Relaxed structures: Fm-3m Al(111) on Fd-3m NdPt2(111)

4 cells of Al(111) on 1 of NdPt2(111), with [01-1] along [10-1]; the film is strained by −2.7% and −2.7% in the plane and +2.2% along its normal. The learned potential PET-MAD placed the film on the substrate, for up to three pairs of terminations. DFT then relaxed up to 6 Å on each side of the interface, with the rest of the substrate held and the rest of the film rigid, and the same atoms of each slab alone.

The interface (Al24Nd6Pt12), relaxed in r2SCAN+rVV10:
42
Lattice="5.473 0 0 -2.7365 4.7397 0 0 0 40.32" pbc="T T F"
Nd -0.001 0.01 6.849
Pt 2.743 0.013 8.374
Pt 1.388 2.369 8.377
Pt 4.107 2.363 8.369
Nd 0.001 0.004 10.139
Pt 0 3.16 10.658
Nd 2.734 1.583 11.224
Pt 0 1.58 12.923
Pt -1.368 3.95 12.923
Pt 1.368 3.95 12.923
Nd 2.737 1.58 14.555
Pt 0.005 0.001 15.153
Nd -0.008 3.165 15.66
Pt 1.379 0.804 17.384
Pt 4.081 0.803 17.362
Pt 2.73 3.144 17.374
Nd -0.005 3.165 18.957
Al 5.455 0.004 19.395
Pt 2.756 1.589 19.804
Al -1.34 2.382 21.711
Al 1.373 2.397 21.701
Al 0.008 4.739 21.708
Al 1.354 0.802 23.964
Al 4.122 0.802 23.967
Al 2.743 3.202 23.962
Al 0.008 3.179 24.052
Al -0.011 1.611 26.323
Al 2.726 1.611 26.323
Al -1.379 3.981 26.323
Al 1.357 3.981 26.323
Al -0.011 0.032 28.671
Al 2.726 0.032 28.671
Al -1.379 2.401 28.671
Al 1.357 2.401 28.671
Al 1.362 0.821 31.02
Al 4.099 0.821 31.02
Al -0.006 3.191 31.02
Al 2.731 3.191 31.02
Al -0.004 1.606 33.387
Al 2.733 1.606 33.387
Al -1.372 3.976 33.387
Al 1.364 3.976 33.387

The strained slab of Fm-3m Al(111) alone (Al24), relaxed in r2SCAN+rVV10:
24
Lattice="5.473 0 0 -2.7365 4.7397 0 0 0 25.6" pbc="T T F"
Al 0.014 0.025 6.883
Al 2.75 0.024 6.883
Al -1.354 2.394 6.883
Al 1.383 2.394 6.883
Al 1.385 0.816 9.274
Al 4.121 0.816 9.274
Al 0.016 3.186 9.274
Al 2.753 3.186 9.274
Al 0.008 1.615 11.623
Al 2.745 1.615 11.623
Al -1.36 3.985 11.623
Al 1.377 3.985 11.623
Al 0.008 0.035 13.972
Al 2.745 0.035 13.972
Al -1.36 2.405 13.972
Al 1.377 2.405 13.972
Al 1.381 0.824 16.321
Al 4.118 0.824 16.321
Al 0.013 3.194 16.321
Al 2.75 3.194 16.321
Al 0.015 1.609 18.688
Al 2.752 1.609 18.688
Al -1.353 3.979 18.688
Al 1.384 3.979 18.688

The interface (Al24Nd6Pt12), relaxed in r2SCAN+rVV10:
42
Lattice="5.473 0 0 -2.7365 4.7397 0 0 0 40.32" pbc="T T F"
Pt 2.736 0.031 7.261
Pt 1.391 2.363 7.256
Pt 4.085 2.362 7.256
Nd 5.471 0.003 8.349
Pt -0.001 3.158 9.46
Nd 2.733 1.581 9.947
Pt 0 1.58 11.674
Pt -1.368 3.95 11.674
Pt 1.368 3.95 11.674
Nd 2.736 1.58 13.35
Pt -2.735 4.738 13.892
Nd -0.008 3.164 14.389
Pt 1.373 0.798 16.124
Pt 4.088 0.796 16.122
Pt 2.731 3.148 16.123
Nd -0.016 3.166 17.679
Pt 2.729 1.581 18.578
Nd 5.453 0.008 18.698
Al 2.722 0.003 20.651
Al 1.352 2.374 20.652
Al 4.091 2.374 20.652
Al 5.453 0.006 21.605
Al 2.695 1.593 23.077
Al -0.034 1.621 23.696
Al -1.374 3.942 23.695
Al 1.307 3.943 23.694
Al 1.347 0.792 25.998
Al 4.083 0.792 25.998
Al -0.021 3.162 25.998
Al 2.715 3.162 25.998
Al 2.715 0.002 28.347
Al 5.452 0.002 28.347
Al 1.347 2.372 28.347
Al 4.083 2.372 28.347
Al -0.02 1.578 30.696
Al 2.717 1.578 30.696
Al -1.388 3.947 30.696
Al 1.349 3.947 30.696
Al 1.346 0.783 33.063
Al 4.082 0.783 33.063
Al -0.023 3.153 33.063
Al 2.714 3.153 33.063
